Relaxed structures: VF3Cl

In VF3Cl, every V atom was replaced by Ti or Ta. Each began in the structure of VF3Cl, and the atoms and the lattice relaxed within its symmetry.

VF3Cl (Pm-3m), spin-polarized, relaxed in r2SCAN (VASP):
{"group": "Pm-3m", "cell": {"a": 3.949}, "sites": [["Cl", "1a", 0, 0, 0], ["F", "3c", 0, 0.5, 0.5], ["V", "1b", 0.5, 0.5, 0.5]]}

VF3Cl (Pm-3m), spin-polarized, relaxed in PBEsol (VASP):
{"group": "Pm-3m", "cell": {"a": 3.919}, "sites": [["Cl", "1a", 0, 0, 0], ["F", "3c", 0, 0.5, 0.5], ["V", "1b", 0.5, 0.5, 0.5]]}

VF3Cl (Pm-3m), spin-polarized, relaxed in LDA (GPAW) (doubtful):
{"group": "Pm-3m", "cell": {"a": 3.866}, "sites": [["Cl", "1a", 0, 0, 0], ["F", "3c", 0, 0.5, 0.5], ["V", "1b", 0.5, 0.5, 0.5]]}

VF3Cl (Pm-3m), spin-polarized, relaxed in LAK (VASP):
{"group": "Pm-3m", "cell": {"a": 3.971}, "sites": [["Cl", "1a", 0, 0, 0], ["F", "3c", 0, 0.5, 0.5], ["V", "1b", 0.5, 0.5, 0.5]]}

TiF3Cl (Pm-3m), spin-polarized, unstable to distortion according to a learned potential, relaxed in r2SCAN (VASP):
{"group": "Pm-3m", "cell": {"a": 3.968}, "sites": [["Cl", "1a", 0, 0, 0], ["F", "3c", 0, 0.5, 0.5], ["Ti", "1b", 0.5, 0.5, 0.5]]}

TiF3Cl (Pm-3m), spin-polarized, unstable to distortion according to a learned potential, relaxed in PBEsol (VASP):
{"group": "Pm-3m", "cell": {"a": 3.952}, "sites": [["Cl", "1a", 0, 0, 0], ["F", "3c", 0, 0.5, 0.5], ["Ti", "1b", 0.5, 0.5, 0.5]]}

TiF3Cl (Pm-3m), spin-polarized, unstable to distortion according to a learned potential, relaxed in LDA (GPAW):
{"group": "Pm-3m", "cell": {"a": 3.9}, "sites": [["Cl", "1a", 0, 0, 0], ["F", "3c", 0, 0.5, 0.5], ["Ti", "1b", 0.5, 0.5, 0.5]]}

TiF3Cl (Pm-3m), spin-polarized, unstable to distortion according to a learned potential, relaxed in LAK (VASP):
{"group": "Pm-3m", "cell": {"a": 3.981}, "sites": [["Cl", "1a", 0, 0, 0], ["F", "3c", 0, 0.5, 0.5], ["Ti", "1b", 0.5, 0.5, 0.5]]}

TaF3Cl (Pm-3m), unstable to distortion according to a learned potential, relaxed in PBEsol (VASP):
{"group": "Pm-3m", "cell": {"a": 4.035}, "sites": [["Cl", "1a", 0, 0, 0], ["F", "3c", 0, 0.5, 0.5], ["Ta", "1b", 0.5, 0.5, 0.5]]}

TaF3Cl (Pm-3m), unstable to distortion according to a learned potential, relaxed in LDA (GPAW):
{"group": "Pm-3m", "cell": {"a": 3.985}, "sites": [["Cl", "1a", 0, 0, 0], ["F", "3c", 0, 0.5, 0.5], ["Ta", "1b", 0.5, 0.5, 0.5]]}

TaF3Cl (Pm-3m), unstable to distortion according to a learned potential, relaxed in LAK (VASP):
{"group": "Pm-3m", "cell": {"a": 4.076}, "sites": [["Cl", "1a", 0, 0, 0], ["F", "3c", 0, 0.5, 0.5], ["Ta", "1b", 0.5, 0.5, 0.5]]}

TaF3Cl (Pm-3m), held on the lattice of VF3Cl, relaxed in r2SCAN (VASP):
{"group": "Pm-3m", "cell": {"a": 3.95}, "sites": [["Cl", "1a", 0, 0, 0], ["F", "3c", 0, 0.5, 0.5], ["Ta", "1b", 0.5, 0.5, 0.5]]}

TaF3Cl (Pm-3m), held on the lattice of VF3Cl, relaxed in PBEsol (VASP):
{"group": "Pm-3m", "cell": {"a": 3.919}, "sites": [["Cl", "1a", 0, 0, 0], ["F", "3c", 0, 0.5, 0.5], ["Ta", "1b", 0.5, 0.5, 0.5]]}

TaF3Cl (Pm-3m), held on the lattice of VF3Cl, relaxed in LDA (GPAW):
{"group": "Pm-3m", "cell": {"a": 3.866}, "sites": [["Cl", "1a", 0, 0, 0], ["F", "3c", 0, 0.5, 0.5], ["Ta", "1b", 0.5, 0.5, 0.5]]}

TaF3Cl (Pm-3m), held on the lattice of VF3Cl, relaxed in LAK (VASP):
{"group": "Pm-3m", "cell": {"a": 3.971}, "sites": [["Cl", "1a", 0, 0, 0], ["F", "3c", 0, 0.5, 0.5], ["Ta", "1b", 0.5, 0.5, 0.5]]}
